Relaxed structures from a DFT study of a free-standing 1.71 nm thick (0001) film of Ru (P63/mmc); 8 atomic layers, with 7.9 N atoms/nm² adsorbed in an ordered layer on the top face

They can include metastable forms, forms that only their symmetry keeps from distorting, and reference structures, such as a clean host or a free molecule. Many lattices were held, and may come from another functional.

A film (1 N and 16 Ru atoms), relaxed in PBEsol:
17
Lattice="4.063 2.3457 0 -1.3543 2.3458 0 0 0 29.9" pbc="T T F"
Ru 0.057 1.606 7.646
Ru 2.768 1.607 7.647
Ru 1.413 0.825 9.682
Ru 2.768 3.171 9.679
Ru 0.062 1.609 11.799
Ru 2.769 1.608 11.8
Ru 1.426 0.832 13.928
Ru 2.776 3.176 13.919
Ru 2.788 1.619 16.042
Ru 0.08 1.62 16.05
Ru 2.782 3.18 18.14
Ru 1.443 0.843 18.172
Ru 0.04 1.597 20.224
Ru 2.8 1.626 20.285
Ru 1.263 0.739 22.367
Ru 2.463 2.996 22.547
N 4.058 2.353 23.476

A film (1 N and 16 Ru atoms), relaxed in PBEsol:
17
Lattice="4.063 2.3457 0 -1.3543 2.3458 0 0 0 29.9" pbc="T T F"
Ru -0.017 1.586 7.628
Ru 2.688 1.584 7.627
Ru 1.335 0.802 9.654
Ru 2.689 3.148 9.662
Ru -0.019 1.585 11.784
Ru 2.687 1.583 11.775
Ru 1.331 0.8 13.908
Ru 2.687 3.147 13.913
Ru -0.021 1.583 16.028
Ru 2.692 1.586 16.018
Ru 1.336 0.803 18.101
Ru 2.698 3.153 18.156
Ru -0.021 1.584 20.272
Ru 2.708 1.596 20.267
Ru 1.291 0.777 22.352
Ru 2.714 3.163 22.413
N 2.613 1.541 23.457

A film (1 N and 16 Ru atoms), relaxed in r2SCAN:
17
Lattice="4.063 2.3457 0 -1.3543 2.3458 0 0 0 29.9" pbc="T T F"
Ru -0.016 1.587 7.562
Ru 2.683 1.581 7.558
Ru 1.335 0.803 9.604
Ru 2.689 3.148 9.611
Ru 2.688 1.584 11.74
Ru -0.02 1.584 11.751
Ru 1.335 0.803 13.894
Ru 2.691 3.149 13.902
Ru -0.022 1.583 16.033
Ru 2.691 1.586 16.022
Ru 1.336 0.803 18.119
Ru 2.7 3.154 18.18
Ru -0.021 1.584 20.316
Ru 2.709 1.596 20.308
Ru 1.289 0.776 22.412
Ru 2.714 3.163 22.475
N 2.609 1.538 23.528
